Relaxed structures from a DFT study of an adlayer of iPr-amd on Co/Si-terminated CoSi2(110)

They can include metastable forms and reference structures, such as a clean host or a free molecule. Learned potentials proposed many of the starting structures, and made any amorphous part.

A slab (C8Co40H17N2Si80), relaxed in rev-vdW-DF2 with the first 72 atoms held:
147
Lattice="13.1029 0 0 -4.3676 12.3535 0 0 0 25" pbc="T T F"
Co 0 0 6
Co 6.551 0 6
Si 2.184 0.772 6
Si 8.735 0.772 6
Si 0 2.316 6
Si 6.551 2.316 6
Co 2.184 3.088 6
Co 8.735 3.088 6
Si 4.368 3.861 6
Si 10.919 3.861 6
Si 2.184 5.405 6
Si 8.735 5.405 6
Co -2.184 6.177 6
Co 4.368 6.177 6
Si 0 6.949 6
Si 6.551 6.949 6
Si -2.184 8.493 6
Si 4.368 8.493 6
Co 0 9.265 6
Co 6.552 9.265 6
Si 2.184 10.037 6
Si 8.735 10.037 6
Si 0 11.581 6
Si 6.551 11.581 6
Co 3.276 0 7.891
Co 9.827 0 7.891
Si 5.46 0.772 7.891
Si 12.011 0.772 7.891
Si 3.276 2.316 7.891
Si 9.827 2.316 7.891
Co -1.092 3.088 7.891
Co 5.459 3.088 7.891
Si 1.092 3.861 7.891
Si 7.643 3.861 7.891
Si -1.092 5.405 7.891
Si 5.46 5.405 7.891
Co 1.092 6.177 7.891
Co 7.643 6.177 7.891
Si 3.276 6.949 7.891
Si 9.827 6.949 7.891
Si 1.092 8.493 7.891
Si 7.643 8.493 7.891
Co -3.276 9.265 7.891
Co 3.276 9.265 7.891
Si -1.092 10.037 7.891
Si 5.46 10.037 7.891
Si -3.276 11.581 7.891
Si 3.276 11.581 7.891
Co 0 0 9.783
Co 6.551 0 9.783
Si 2.184 0.772 9.783
Si 8.735 0.772 9.783
Si 0 2.316 9.783
Si 6.551 2.316 9.783
Co 2.184 3.088 9.783
Co 8.735 3.088 9.783
Si 4.368 3.861 9.783
Si 10.919 3.861 9.783
Si 2.184 5.405 9.783
Si 8.735 5.405 9.783
Co -2.184 6.177 9.783
Co 4.368 6.177 9.783
Si 0 6.949 9.783
Si 6.551 6.949 9.783
Si -2.184 8.493 9.783
Si 4.368 8.493 9.783
Co 0 9.265 9.783
Co 6.552 9.265 9.783
Si 2.184 10.037 9.783
Si 8.735 10.037 9.783
Si 0 11.581 9.783
Si 6.551 11.581 9.783
Co 3.273 0 11.627
Co -1.081 3.099 11.629
Co 5.456 3.087 11.627
Co 1.093 6.187 11.626
Co 3.293 9.265 11.62
Co 9.806 9.261 11.635
Si 5.455 0.767 11.685
Si 12.034 0.778 11.699
Si 3.262 2.325 11.704
Si 9.84 2.327 11.68
Si 1.115 3.867 11.702
Si 7.634 3.856 11.67
Si -1.092 5.423 11.695
Si 5.432 5.395 11.683
Co 7.644 6.193 11.671
Si 3.278 6.942 11.684
Si 9.851 6.956 11.694
Si 1.087 8.514 11.706
Si -1.09 10.024 11.698
Si -3.269 11.579 11.665
Si 3.247 11.561 11.69
Si 7.611 8.532 11.751
Si 5.492 9.992 11.78
Co 5.489 12.32 11.786
Si 8.567 0.84 13.385
Si 6.481 6.936 13.444
Si 0.023 2.323 13.507
Co 8.712 3.105 13.533
Si 10.934 3.867 13.527
Si 8.805 5.379 13.472
Co -4.299 12.349 13.515
Si 2.236 0.779 13.563
Si 6.495 2.341 13.58
Co 2.204 3.112 13.582
Si 4.404 3.848 13.551
Si 2.131 5.44 13.556
Co -2.157 6.205 13.567
Co 4.34 6.168 13.561
Si 0.05 6.938 13.554
Si -2.212 8.527 13.563
Si 4.273 8.503 13.556
Co -0.006 9.274 13.581
Si 2.219 10.009 13.572
Si 8.784 10.04 13.563
Si -0.072 11.597 13.553
Co 2.119 12.337 13.557
Si 6.618 11.514 13.656
Co 6.54 9.204 13.784
H 10.799 1.422 15.034
N 6.21 11.789 15.429
H 7.909 7.003 15.606
N 6.446 9.494 15.742
C 10.676 0.83 15.957
H 5.294 6.847 15.961
C 6.217 10.7 16.246
H 12.826 0.652 16.251
H 8.506 0.861 16.341
H 9.292 2.448 16.352
H 8.794 8.316 16.402
C 7.94 7.631 16.508
C 9.418 1.393 16.647
C 6.639 8.396 16.735
C 11.948 1.068 16.771
H 12.11 2.152 16.881
C 5.424 7.476 16.856
H 4.495 8.048 17
H 8.122 6.968 17.368
H 9.488 1.375 17.745
H 5.558 6.801 17.716
H 6.773 8.87 17.715
C 5.921 10.895 17.717
H 11.895 0.632 17.779
H 5.474 11.869 17.901
H 5.211 10.133 18.063
H 6.83 10.818 18.332

A slab (C8Co40H17N2Si80), relaxed in rev-vdW-DF2 with the first 72 atoms held:
147
Lattice="13.1029 0 0 -4.3676 12.3535 0 0 0 25" pbc="T T F"
Co 0 0 6
Co 6.551 0 6
Si 2.184 0.772 6
Si 8.735 0.772 6
Si 0 2.316 6
Si 6.551 2.316 6
Co 2.184 3.088 6
Co 8.735 3.088 6
Si 4.368 3.861 6
Si 10.919 3.861 6
Si 2.184 5.405 6
Si 8.735 5.405 6
Co -2.184 6.177 6
Co 4.368 6.177 6
Si 0 6.949 6
Si 6.551 6.949 6
Si -2.184 8.493 6
Si 4.368 8.493 6
Co 0 9.265 6
Co 6.552 9.265 6
Si 2.184 10.037 6
Si 8.735 10.037 6
Si 0 11.581 6
Si 6.551 11.581 6
Co 3.276 0 7.891
Co 9.827 0 7.891
Si 5.46 0.772 7.891
Si 12.011 0.772 7.891
Si 3.276 2.316 7.891
Si 9.827 2.316 7.891
Co -1.092 3.088 7.891
Co 5.459 3.088 7.891
Si 1.092 3.861 7.891
Si 7.643 3.861 7.891
Si -1.092 5.405 7.891
Si 5.46 5.405 7.891
Co 1.092 6.177 7.891
Co 7.643 6.177 7.891
Si 3.276 6.949 7.891
Si 9.827 6.949 7.891
Si 1.092 8.493 7.891
Si 7.643 8.493 7.891
Co -3.276 9.265 7.891
Co 3.276 9.265 7.891
Si -1.092 10.037 7.891
Si 5.46 10.037 7.891
Si -3.276 11.581 7.891
Si 3.276 11.581 7.891
Co 0 0 9.783
Co 6.551 0 9.783
Si 2.184 0.772 9.783
Si 8.735 0.772 9.783
Si 0 2.316 9.783
Si 6.551 2.316 9.783
Co 2.184 3.088 9.783
Co 8.735 3.088 9.783
Si 4.368 3.861 9.783
Si 10.919 3.861 9.783
Si 2.184 5.405 9.783
Si 8.735 5.405 9.783
Co -2.184 6.177 9.783
Co 4.368 6.177 9.783
Si 0 6.949 9.783
Si 6.551 6.949 9.783
Si -2.184 8.493 9.783
Si 4.368 8.493 9.783
Co 0 9.265 9.783
Co 6.552 9.265 9.783
Si 2.184 10.037 9.783
Si 8.735 10.037 9.783
Si 0 11.581 9.783
Si 6.551 11.581 9.783
Co 3.273 0.001 11.62
Co 9.838 0.003 11.647
Co -1.094 3.098 11.63
Co 5.461 3.09 11.621
Co 7.658 6.184 11.613
Co 9.824 9.233 11.63
Si 5.468 0.77 11.698
Si 12.038 0.769 11.707
Si 3.274 2.316 11.689
Si 9.812 2.322 11.682
Si 1.087 3.833 11.697
Si 7.652 3.852 11.69
Si 5.472 5.409 11.678
Si 3.289 6.955 11.689
Si 1.09 8.515 11.695
Si 7.633 8.5 11.707
Co 3.29 9.273 11.654
Si -1.107 10.043 11.661
Si 5.487 10.036 11.704
Si -3.29 11.569 11.699
Si 3.276 11.606 11.694
Si -1.135 5.415 11.757
Co 1.058 6.196 11.798
Si 9.872 6.91 11.761
Si 2.32 5.284 13.413
Si 2.22 0.716 13.548
Si 8.756 0.778 13.536
Si 10.931 3.766 13.528
Si 8.643 5.416 13.52
Co 4.416 6.163 13.544
Si 4.416 8.479 13.505
Co -0.036 9.336 13.505
Si 2.153 10.092 13.476
Si 6.547 11.593 13.538
Co 6.564 0.036 13.574
Si -0.024 2.321 13.568
Si 6.524 2.36 13.55
Co 2.192 3.033 13.563
Co 8.731 3.091 13.567
Si 4.42 3.812 13.578
Si 6.614 6.936 13.57
Si -2.212 8.522 13.566
Co 6.58 9.278 13.584
Si 8.798 9.996 13.576
Si -0.019 11.643 13.561
Co -4.356 12.334 13.582
Si -0.096 7.01 13.663
Co 10.899 6.108 13.751
H 2.091 7.595 15.059
N 0.266 6.779 15.449
H 9.426 4.963 15.745
N -1.87 5.917 15.679
C 1.529 7.37 15.982
H 0.622 9.349 16.107
C -0.73 6.292 16.24
H 2.388 5.393 16.365
C 10.121 5.352 16.502
H 9.028 7.223 16.516
H 3.464 6.761 16.703
C 1.329 8.722 16.675
H 2.293 9.255 16.707
H 11.169 3.464 16.803
C 2.422 6.411 16.78
C 9.33 6.442 17.23
C 10.466 4.116 17.345
H 9.541 3.539 17.5
H 8.417 6.001 17.659
C -0.486 6.177 17.721
H 0.962 8.641 17.708
H 2.166 6.364 17.847
H 0.015 5.223 17.944
H 9.887 6.923 18.046
H 0.153 6.983 18.082
H 10.884 4.336 18.335
H -1.418 6.212 18.284

A slab (C8Co40H17N2Si80), relaxed in rev-vdW-DF2 with the first 72 atoms held:
147
Lattice="13.1029 0 0 -4.3676 12.3535 0 0 0 25" pbc="T T F"
Co 0 0 6
Co 6.551 0 6
Si 2.184 0.772 6
Si 8.735 0.772 6
Si 0 2.316 6
Si 6.551 2.316 6
Co 2.184 3.088 6
Co 8.735 3.088 6
Si 4.368 3.861 6
Si 10.919 3.861 6
Si 2.184 5.405 6
Si 8.735 5.405 6
Co -2.184 6.177 6
Co 4.368 6.177 6
Si 0 6.949 6
Si 6.551 6.949 6
Si -2.184 8.493 6
Si 4.368 8.493 6
Co 0 9.265 6
Co 6.552 9.265 6
Si 2.184 10.037 6
Si 8.735 10.037 6
Si 0 11.581 6
Si 6.551 11.581 6
Co 3.276 0 7.891
Co 9.827 0 7.891
Si 5.46 0.772 7.891
Si 12.011 0.772 7.891
Si 3.276 2.316 7.891
Si 9.827 2.316 7.891
Co -1.092 3.088 7.891
Co 5.459 3.088 7.891
Si 1.092 3.861 7.891
Si 7.643 3.861 7.891
Si -1.092 5.405 7.891
Si 5.46 5.405 7.891
Co 1.092 6.177 7.891
Co 7.643 6.177 7.891
Si 3.276 6.949 7.891
Si 9.827 6.949 7.891
Si 1.092 8.493 7.891
Si 7.643 8.493 7.891
Co -3.276 9.265 7.891
Co 3.276 9.265 7.891
Si -1.092 10.037 7.891
Si 5.46 10.037 7.891
Si -3.276 11.581 7.891
Si 3.276 11.581 7.891
Co 0 0 9.783
Co 6.551 0 9.783
Si 2.184 0.772 9.783
Si 8.735 0.772 9.783
Si 0 2.316 9.783
Si 6.551 2.316 9.783
Co 2.184 3.088 9.783
Co 8.735 3.088 9.783
Si 4.368 3.861 9.783
Si 10.919 3.861 9.783
Si 2.184 5.405 9.783
Si 8.735 5.405 9.783
Co -2.184 6.177 9.783
Co 4.368 6.177 9.783
Si 0 6.949 9.783
Si 6.551 6.949 9.783
Si -2.184 8.493 9.783
Si 4.368 8.493 9.783
Co 0 9.265 9.783
Co 6.552 9.265 9.783
Si 2.184 10.037 9.783
Si 8.735 10.037 9.783
Si 0 11.581 9.783
Si 6.551 11.581 9.783
Co 3.273 0 11.62
Co 9.837 0.003 11.647
Co -1.095 3.098 11.631
Co 5.461 3.089 11.621
Co 7.658 6.184 11.612
Co 9.824 9.234 11.629
Si 5.469 0.769 11.698
Si 12.038 0.769 11.707
Si 3.274 2.316 11.689
Si 9.812 2.322 11.683
Si 1.087 3.833 11.696
Si 7.651 3.852 11.69
Si 5.472 5.408 11.678
Si 3.289 6.955 11.689
Si 1.09 8.514 11.695
Si 7.633 8.5 11.707
Co 3.29 9.273 11.653
Si -1.106 10.042 11.662
Si 5.487 10.036 11.704
Si -3.29 11.569 11.698
Si 3.275 11.605 11.695
Si -1.136 5.416 11.758
Co 1.058 6.196 11.798
Si 9.872 6.911 11.759
Si 2.321 5.282 13.409
Si 2.22 0.715 13.548
Si 8.756 0.778 13.536
Si 10.931 3.769 13.531
Si 8.643 5.414 13.517
Co 4.417 6.162 13.543
Si 4.416 8.479 13.505
Co -0.035 9.334 13.507
Si 2.154 10.089 13.479
Si 6.548 11.592 13.538
Co 6.563 0.035 13.574
Si -0.024 2.321 13.567
Si 6.524 2.358 13.55
Co 2.192 3.032 13.562
Co 8.731 3.091 13.567
Si 4.42 3.812 13.579
Si 6.614 6.936 13.57
Si -2.211 8.524 13.564
Co 6.58 9.278 13.584
Si 8.798 9.997 13.576
Si -0.019 11.641 13.56
Co -4.356 12.335 13.583
Co 10.897 6.112 13.749
Si -0.096 7.007 13.664
H 2.103 7.554 15.06
N 0.262 6.776 15.451
H 9.401 5.006 15.747
N -1.883 5.935 15.679
C 1.537 7.338 15.984
H 0.67 9.334 16.131
C -0.742 6.305 16.242
H 2.352 5.34 16.353
C 10.094 5.399 16.503
H 9.027 7.283 16.478
H 3.458 6.681 16.704
C 1.374 8.692 16.684
H 2.348 9.206 16.7
H 11.112 3.5 16.841
C 2.409 6.354 16.776
C 9.315 6.511 17.207
C 10.415 4.17 17.368
H 9.48 3.611 17.524
H 8.393 6.09 17.639
C -0.507 6.199 17.726
H 1.026 8.615 17.724
H 2.149 6.304 17.841
H -0.035 5.234 17.962
H 9.874 6.999 18.018
H 0.152 6.991 18.081
H -1.441 6.267 18.283
H 10.828 4.4 18.358

A slab (C8Co40H17N2Si80), relaxed in rev-vdW-DF2 with the first 72 atoms held:
147
Lattice="13.1029 0 0 -4.3676 12.3535 0 0 0 25" pbc="T T F"
Co 0 0 6
Co 6.551 0 6
Si 2.184 0.772 6
Si 8.735 0.772 6
Si 0 2.316 6
Si 6.551 2.316 6
Co 2.184 3.088 6
Co 8.735 3.088 6
Si 4.368 3.861 6
Si 10.919 3.861 6
Si 2.184 5.405 6
Si 8.735 5.405 6
Co -2.184 6.177 6
Co 4.368 6.177 6
Si 0 6.949 6
Si 6.551 6.949 6
Si -2.184 8.493 6
Si 4.368 8.493 6
Co 0 9.265 6
Co 6.552 9.265 6
Si 2.184 10.037 6
Si 8.735 10.037 6
Si 0 11.581 6
Si 6.551 11.581 6
Co 3.276 0 7.891
Co 9.827 0 7.891
Si 5.46 0.772 7.891
Si 12.011 0.772 7.891
Si 3.276 2.316 7.891
Si 9.827 2.316 7.891
Co -1.092 3.088 7.891
Co 5.459 3.088 7.891
Si 1.092 3.861 7.891
Si 7.643 3.861 7.891
Si -1.092 5.405 7.891
Si 5.46 5.405 7.891
Co 1.092 6.177 7.891
Co 7.643 6.177 7.891
Si 3.276 6.949 7.891
Si 9.827 6.949 7.891
Si 1.092 8.493 7.891
Si 7.643 8.493 7.891
Co -3.276 9.265 7.891
Co 3.276 9.265 7.891
Si -1.092 10.037 7.891
Si 5.46 10.037 7.891
Si -3.276 11.581 7.891
Si 3.276 11.581 7.891
Co 0 0 9.783
Co 6.551 0 9.783
Si 2.184 0.772 9.783
Si 8.735 0.772 9.783
Si 0 2.316 9.783
Si 6.551 2.316 9.783
Co 2.184 3.088 9.783
Co 8.735 3.088 9.783
Si 4.368 3.861 9.783
Si 10.919 3.861 9.783
Si 2.184 5.405 9.783
Si 8.735 5.405 9.783
Co -2.184 6.177 9.783
Co 4.368 6.177 9.783
Si 0 6.949 9.783
Si 6.551 6.949 9.783
Si -2.184 8.493 9.783
Si 4.368 8.493 9.783
Co 0 9.265 9.783
Co 6.552 9.265 9.783
Si 2.184 10.037 9.783
Si 8.735 10.037 9.783
Si 0 11.581 9.783
Si 6.551 11.581 9.783
Co -1.087 3.072 11.62
Co 5.46 3.092 11.628
Co 1.083 6.173 11.626
Co 7.643 6.179 11.627
Co -3.279 9.287 11.635
Co 3.269 9.251 11.629
Si 5.461 0.782 11.67
Si 3.275 2.345 11.683
Si 9.837 2.35 11.69
Si 1.099 3.86 11.684
Si 7.646 3.866 11.685
Si -1.114 5.403 11.707
Si 5.447 5.415 11.704
Si 3.277 6.924 11.702
Si 9.841 6.952 11.698
Si 1.075 8.487 11.695
Si 7.649 8.487 11.665
Si -1.091 10.012 11.693
Si 5.462 10.013 11.699
Si 3.271 11.565 11.681
Co -1.107 12.347 11.672
Si 12.065 0.757 11.78
Si -3.324 11.598 11.752
Co 5.5 12.336 11.786
Si 2.171 0.843 13.442
Si 8.615 0.908 13.386
Co 6.528 0.016 13.534
Si 4.369 8.468 13.507
Co 6.578 9.2 13.515
Si 2.183 10.019 13.528
Si 0.049 11.522 13.47
Si -0.042 2.403 13.557
Si 6.509 2.36 13.58
Co 2.183 3.117 13.561
Co 8.729 3.155 13.557
Si 4.391 3.83 13.551
Si 10.956 3.838 13.572
Si 2.132 5.442 13.557
Si 8.698 5.467 13.553
Co 4.352 6.15 13.582
Co 10.909 6.181 13.581
Si 0.028 6.905 13.554
Si 6.563 6.896 13.563
Si -2.225 8.509 13.563
Co -0.018 9.23 13.567
Si 8.749 9.99 13.563
Si 6.637 11.54 13.657
Co 0.053 0.032 13.785
H 4.442 10.963 15.032
N 6.244 11.826 15.431
H -1.783 11.821 15.598
N 12.853 0.015 15.743
H 1.853 1.987 15.962
C 4.96 11.27 15.957
H 5.837 9.297 16.243
C 7.273 12.176 16.249
H 8.582 0.952 16.346
H -2.718 10.547 16.399
H 2.977 12.04 16.356
C -2.359 11.582 16.503
C 0.852 0.197 16.735
C 4.014 12.269 16.65
C 5.154 9.986 16.765
C 1.311 1.649 16.86
H 4.184 9.476 16.87
H 0.46 2.33 17.012
H -1.669 11.633 17.36
C 11.363 0.023 17.722
H 1.997 1.747 17.715
H 4.055 12.207 17.748
H -3.915 12.262 17.715
H 5.546 10.175 17.775
H 10.295 0.113 17.91
H 11.841 0.946 18.075
H 7.378 11.542 18.328

A slab (C8Co40H17N2Si80), relaxed in rev-vdW-DF2 with the first 72 atoms held:
147
Lattice="13.1029 0 0 -4.3676 12.3535 0 0 0 25" pbc="T T F"
Co 0 0 6
Co 6.551 0 6
Si 2.184 0.772 6
Si 8.735 0.772 6
Si 0 2.316 6
Si 6.551 2.316 6
Co 2.184 3.088 6
Co 8.735 3.088 6
Si 4.368 3.861 6
Si 10.919 3.861 6
Si 2.184 5.405 6
Si 8.735 5.405 6
Co -2.184 6.177 6
Co 4.368 6.177 6
Si 0 6.949 6
Si 6.551 6.949 6
Si -2.184 8.493 6
Si 4.368 8.493 6
Co 0 9.265 6
Co 6.552 9.265 6
Si 2.184 10.037 6
Si 8.735 10.037 6
Si 0 11.581 6
Si 6.551 11.581 6
Co 3.276 0 7.891
Co 9.827 0 7.891
Si 5.46 0.772 7.891
Si 12.011 0.772 7.891
Si 3.276 2.316 7.891
Si 9.827 2.316 7.891
Co -1.092 3.088 7.891
Co 5.459 3.088 7.891
Si 1.092 3.861 7.891
Si 7.643 3.861 7.891
Si -1.092 5.405 7.891
Si 5.46 5.405 7.891
Co 1.092 6.177 7.891
Co 7.643 6.177 7.891
Si 3.276 6.949 7.891
Si 9.827 6.949 7.891
Si 1.092 8.493 7.891
Si 7.643 8.493 7.891
Co -3.276 9.265 7.891
Co 3.276 9.265 7.891
Si -1.092 10.037 7.891
Si 5.46 10.037 7.891
Si -3.276 11.581 7.891
Si 3.276 11.581 7.891
Co 0 0 9.783
Co 6.551 0 9.783
Si 2.184 0.772 9.783
Si 8.735 0.772 9.783
Si 0 2.316 9.783
Si 6.551 2.316 9.783
Co 2.184 3.088 9.783
Co 8.735 3.088 9.783
Si 4.368 3.861 9.783
Si 10.919 3.861 9.783
Si 2.184 5.405 9.783
Si 8.735 5.405 9.783
Co -2.184 6.177 9.783
Co 4.368 6.177 9.783
Si 0 6.949 9.783
Si 6.551 6.949 9.783
Si -2.184 8.493 9.783
Si 4.368 8.493 9.783
Co 0 9.265 9.783
Co 6.552 9.265 9.783
Si 2.184 10.037 9.783
Si 8.735 10.037 9.783
Si 0 11.581 9.783
Si 6.551 11.581 9.783
Co -1.087 3.073 11.62
Co 5.46 3.092 11.627
Co 1.083 6.173 11.626
Co 7.642 6.179 11.627
Co -3.279 9.287 11.635
Co 3.269 9.252 11.629
Si 5.461 0.782 11.671
Si 3.276 2.346 11.683
Si 9.837 2.35 11.69
Si 1.099 3.861 11.684
Si 7.647 3.866 11.685
Si -1.114 5.403 11.706
Si 5.446 5.415 11.704
Si 3.277 6.925 11.702
Si 9.84 6.952 11.699
Si 1.075 8.488 11.696
Si 7.649 8.488 11.665
Si -1.09 10.012 11.694
Si 5.462 10.014 11.699
Si 3.271 11.565 11.68
Co -1.107 12.347 11.672
Si 12.064 0.757 11.779
Si -3.324 11.599 11.751
Co 5.501 12.337 11.785
Si 2.171 0.844 13.442
Si 8.616 0.908 13.386
Co 6.529 0.016 13.533
Si 4.368 8.469 13.508
Co 6.578 9.202 13.515
Si 2.183 10.02 13.528
Si 0.048 11.523 13.472
Si -0.041 2.404 13.555
Si 6.509 2.361 13.58
Co 2.183 3.117 13.561
Co 8.729 3.155 13.557
Si 4.392 3.83 13.551
Si 10.957 3.838 13.573
Si 2.132 5.443 13.557
Si 8.697 5.468 13.553
Co 4.352 6.15 13.582
Co 10.909 6.18 13.581
Si 0.027 6.905 13.554
Si 6.562 6.897 13.562
Si -2.225 8.509 13.563
Co -0.017 9.23 13.567
Si 8.749 9.992 13.565
Si 6.638 11.541 13.656
Co 0.054 0.035 13.784
H 4.446 10.958 15.036
N 6.242 11.839 15.427
H -1.778 11.861 15.614
N 12.849 0.037 15.74
H 1.851 2.017 15.956
C 4.961 11.277 15.958
C 7.267 12.205 16.244
H 8.565 0.956 16.337
H 5.854 9.313 16.255
H -2.72 10.584 16.404
H 2.971 12.032 16.351
C -2.363 11.62 16.513
C 4.006 12.272 16.646
C 0.844 0.232 16.734
C 1.298 1.687 16.85
C 5.17 10.002 16.776
H 4.204 9.486 16.893
H 0.445 2.368 16.986
H -1.683 11.671 17.377
C 11.35 0.077 17.712
H 1.974 1.793 17.712
H 4.047 12.214 17.744
H -3.926 12.302 17.714
H 5.568 10.203 17.781
H 10.281 0.174 17.892
H 11.828 1.005 18.051
H 7.358 11.606 18.336

A slab (C16Co40H34N4Si80), relaxed in rev-vdW-DF2 with the first 72 atoms held:
174
Lattice="13.1029 0 0 -4.3676 12.3535 0 0 0 25" pbc="T T F"
Co 0 0 6
Co 6.551 0 6
Si 2.184 0.772 6
Si 8.735 0.772 6
Si 0 2.316 6
Si 6.551 2.316 6
Co 2.184 3.088 6
Co 8.735 3.088 6
Si 4.368 3.861 6
Si 10.919 3.861 6
Si 2.184 5.405 6
Si 8.735 5.405 6
Co -2.184 6.177 6
Co 4.368 6.177 6
Si 0 6.949 6
Si 6.551 6.949 6
Si -2.184 8.493 6
Si 4.368 8.493 6
Co 0 9.265 6
Co 6.552 9.265 6
Si 2.184 10.037 6
Si 8.735 10.037 6
Si 0 11.581 6
Si 6.551 11.581 6
Co 3.276 0 7.891
Co 9.827 0 7.891
Si 5.46 0.772 7.891
Si 12.011 0.772 7.891
Si 3.276 2.316 7.891
Si 9.827 2.316 7.891
Co -1.092 3.088 7.891
Co 5.459 3.088 7.891
Si 1.092 3.861 7.891
Si 7.643 3.861 7.891
Si -1.092 5.405 7.891
Si 5.46 5.405 7.891
Co 1.092 6.177 7.891
Co 7.643 6.177 7.891
Si 3.276 6.949 7.891
Si 9.827 6.949 7.891
Si 1.092 8.493 7.891
Si 7.643 8.493 7.891
Co -3.276 9.265 7.891
Co 3.276 9.265 7.891
Si -1.092 10.037 7.891
Si 5.46 10.037 7.891
Si -3.276 11.581 7.891
Si 3.276 11.581 7.891
Co 0 0 9.783
Co 6.551 0 9.783
Si 2.184 0.772 9.783
Si 8.735 0.772 9.783
Si 0 2.316 9.783
Si 6.551 2.316 9.783
Co 2.184 3.088 9.783
Co 8.735 3.088 9.783
Si 4.368 3.861 9.783
Si 10.919 3.861 9.783
Si 2.184 5.405 9.783
Si 8.735 5.405 9.783
Co -2.184 6.177 9.783
Co 4.368 6.177 9.783
Si 0 6.949 9.783
Si 6.551 6.949 9.783
Si -2.184 8.493 9.783
Si 4.368 8.493 9.783
Co 0 9.265 9.783
Co 6.552 9.265 9.783
Si 2.184 10.037 9.783
Si 8.735 10.037 9.783
Si 0 11.581 9.783
Si 6.551 11.581 9.783
Co 9.836 0.024 11.608
Co 12.018 3.043 11.614
Co 5.491 3.099 11.618
Co 7.653 6.201 11.608
Co 9.834 9.22 11.615
Co 3.307 9.276 11.618
Si 5.47 0.789 11.684
Si 3.306 2.332 11.662
Si 9.812 2.33 11.69
Si 1.065 3.844 11.663
Si 7.672 3.874 11.694
Si 5.476 5.423 11.679
Si 3.286 6.966 11.684
Si 1.122 8.509 11.663
Si 7.629 8.507 11.69
Si -1.119 10.021 11.663
Si 5.488 10.051 11.694
Si 3.292 11.599 11.679
Co 3.224 0.021 11.792
Si 12.061 0.715 11.771
Si -1.147 5.367 11.755
Co 1.041 6.197 11.791
Si 9.878 6.891 11.772
Si -3.332 11.544 11.755
Si 2.328 5.305 13.398
Si 0.144 11.483 13.399
Co 6.599 0.026 13.536
Si 6.585 2.35 13.529
Co 2.177 3.064 13.475
Si 4.401 3.858 13.524
Si 8.584 5.465 13.543
Co 4.416 6.202 13.535
Si 4.402 8.526 13.529
Co -0.007 9.242 13.475
Si 2.217 10.036 13.524
Si 6.399 11.642 13.542
Si 8.786 0.81 13.568
Si -0.023 2.296 13.591
Co 8.775 3.151 13.577
Si 11.015 3.678 13.566
Si 6.603 6.987 13.568
Si -2.206 8.473 13.592
Co 6.591 9.329 13.577
Si 8.831 9.855 13.567
Si 2.046 0.747 13.681
Si -0.136 6.925 13.68
Co 10.868 6.01 13.763
Co 8.682 12.186 13.763
H 4.213 1.377 15.086
H 2.032 7.555 15.084
N 2.404 0.52 15.471
N 0.224 6.696 15.47
N -1.905 5.818 15.7
N -4.094 11.997 15.701
H 9.434 4.79 15.753
H 7.244 10.971 15.753
C 3.65 1.138 16.007
C 1.471 7.315 16.005
H 2.691 3.084 16.113
H 0.51 9.26 16.114
C 1.409 0.029 16.261
C -0.77 6.203 16.26
H 2.39 5.37 16.37
H 0.201 11.546 16.372
H 11.102 0.856 16.492
C 10.104 5.213 16.515
H 8.927 7.028 16.5
C 7.913 11.396 16.515
H 5.595 0.587 16.747
C 3.416 2.489 16.693
H 4.362 3.052 16.716
H 3.417 6.765 16.742
C 1.236 8.664 16.692
H 2.182 9.229 16.716
C 4.564 0.203 16.807
C 2.386 6.38 16.804
H 11.244 3.388 16.854
H 9.048 9.568 16.86
C 11.442 0.108 17.224
C 9.265 6.276 17.228
C 10.487 3.997 17.373
C 8.293 10.181 17.377
H 9.591 3.369 17.495
H 7.394 9.556 17.5
H 3.049 2.406 17.727
H 8.373 5.804 17.669
C -0.527 6.092 17.744
H 0.87 8.58 17.727
H 6.183 11.992 17.668
C -2.719 12.274 17.746
H 4.295 0.128 17.869
H 2.12 6.306 17.867
H 11.984 0.633 18.025
H -0.026 5.139 17.973
H 9.806 6.797 18.033
H -2.219 11.32 17.977
H 2.288 0.727 18.104
H 0.112 6.899 18.103
H -1.461 6.131 18.304
H -3.654 12.314 18.304
H 10.858 4.24 18.377
H 8.663 10.426 18.381
